Relaxed crystal structures

Mn2NBr (I-42d), relaxed in r2SCAN:
{"group": "I-42d", "cell": {"a": 5.415, "c": 10.057}, "sites": [["N", "4a", 0, 0, 0], ["Br", "4b", 0, 0, 0.5], ["Mn", "8d", 0.1207, 0.25, 0.125]]}

Mn2NBr (R-3m), relaxed in r2SCAN:
{"group": "R-3m", "cell": {"a": 3.377, "c": 18.251}, "sites": [["N", "3a", 0, 0, 0], ["Br", "3b", 0, 0, 0.5], ["Mn", "6c", 0, 0, 0.2818]]}

K2Mn2MoN4 (P42/nnm), relaxed in r2SCAN:
{"group": "P4_2/nnm", "origin": 1, "cell": {"a": 5.214, "c": 11.802}, "sites": [["Mo", "2a", 0, 0, 0], ["Mn", "4c", 0, 0.5, 0], ["K", "4f", 0.75, 0.75, 0.75], ["N", "8m", 0.2162, 0.2162, 0.0843]]}

Mn2SbN3 (Amm2), relaxed in PBE:
{"group": "Amm2", "cell": {"a": 3.013, "b": 5.506, "c": 9.183}, "sites": [["Mn", "2a", 0, 0, 0], ["Mn", "2b", 0.5, 0, 0.3357], ["Sb", "2a", 0, 0, 0.6884], ["N", "2b", 0.5, 0, 0.1005], ["N", "4d", 0, 0.2432, 0.3657]]}

Mn2TaN3 (Cc), relaxed in r2SCAN:
{"group": "Cc", "cell": {"a": 9.964, "b": 5.771, "c": 6.424, "beta": 122.91}, "sites": [["Ta", "4a", 0, 0.0841, 0], ["Mn", "4a", 0.3403, 0.0929, 0.0078], ["Mn", "4a", 0.6637, 0.0827, 0], ["N", "4a", 0.1186, 0.0737, 0.369], ["N", "4a", 0.46, 0.0988, 0.3908], ["N", "4a", 0.8018, 0.0712, 0.3854]]}

Mn2NbN3 (Cc), relaxed in r2SCAN:
{"group": "Cc", "cell": {"a": 9.968, "b": 5.759, "c": 6.415, "beta": 123.12}, "sites": [["Nb", "4a", 0, 0.0855, 0], ["Mn", "4a", 0.3402, 0.0916, 0.0078], ["Mn", "4a", 0.6653, 0.0847, 0.0025], ["N", "4a", 0.121, 0.0748, 0.3722], ["N", "4a", 0.4611, 0.0962, 0.3909], ["N", "4a", 0.8021, 0.0716, 0.3885]]}

Mn2NbN3 (Cmc21), relaxed in r2SCAN:
{"group": "Cmc2_1", "cell": {"a": 9.93, "b": 5.727, "c": 5.44}, "sites": [["Nb", "4a", 0, 0.3244, 0], ["Mn", "8b", 0.3277, 0.3223, 0.0051], ["N", "4a", 0, 0.3497, 0.3672], ["N", "8b", 0.3426, 0.3366, 0.3852]]}
